Crystal record: Ba4SbAsH2 (Imma)

Ba4SbAsH2 was derived from Ba2SbH (P4/nmm; itself a constructed crystal) by replacing 50% of the Sb by As in an ordered pattern.

Method
The geometry is from HSE06 (VASP, 520 eV cutoff) under symmetry constraints. Values from r2SCAN (VASP) follow a separate relaxation.

Computing times, on virtual CPUs of a shared Intel Xeon server
Method | k-points | One run
HSE06 (VASP) | 2×2×2 | 6.3 min on 8 CPUs
r2SCAN (VASP) | 4×4×4 | 5 min on 8 CPUs
mBEEF (VASP) | 4×4×4 | 7.9 min on 4 CPUs
One run is the wall time to compute the 16-atom cell from scratch, at fixed geometry with those k-points, plus any analysis of its bands, orbitals and charges, which differs between methods. Semilocal runs correct the energies, forces and stresses of HSE06 (VASP) for a coarse k-mesh, and a single run's time leaves them out.

Spin-orbit coupling is left out of the properties listed below, though the crystal holds Sb. The HSE06 k-mesh is coarse, which can put its gap about 0.05 eV off.

Structure
The crystal is orthorhombic (Imma). Its primitive cell in extended XYZ format, in Å:
16
Lattice="-5.0675 5.0675 0 -5.0584 -5.0584 0 5.0629 -0.0046 9.4833" pbc="T T T"
H -7.594 0.007 0.837
H -2.531 0.002 0.813
H -0.002 2.531 8.646
H 0.002 -2.531 8.671
As 2.531 -0.002 6.943
As -5.061 -2.527 2.541
Sb -2.531 0.002 6.889
Sb -5.065 2.536 2.595
Ba -0.017 0.017 0
Ba -5.046 -0.012 0
Ba -2.546 -2.512 0
Ba -2.517 2.517 0
Ba -7.594 0.007 3.469
Ba -2.531 0.002 3.379
Ba -0.002 2.531 6.014
Ba 0.002 -2.531 6.105

Properties
Method | Band gap (eV) | Formation energy (eV/atom) | Volume per atom (Å³)
HSE06 | 1.26 | −1.012 | 30.39
r2SCAN | 1.00 | −1.080 | 30.57

In HSE06 the gap is direct in this ordered cell; the valence edge is mainly Sb p and As p; the conduction edge is mainly Ba d. PBEsol in the program VASP disagrees on the band gap, giving 0.56 eV. Local-orbital PBEsol in the program SIESTA disagrees on the band gap, giving 0.67 eV. The hybrid RS-DDH in the program VASP has no result, as it needs a permittivity, and no sound one was reached.

Stability
At 0 K, the machine-learned potential PET-MAD-S 1.6 finds no imaginary vibration in a supercell of 64 atoms. Its HSE06 energy of mixing from Ba2SbH and Ba2AsH in the P4/nmm structure is +9 meV/atom.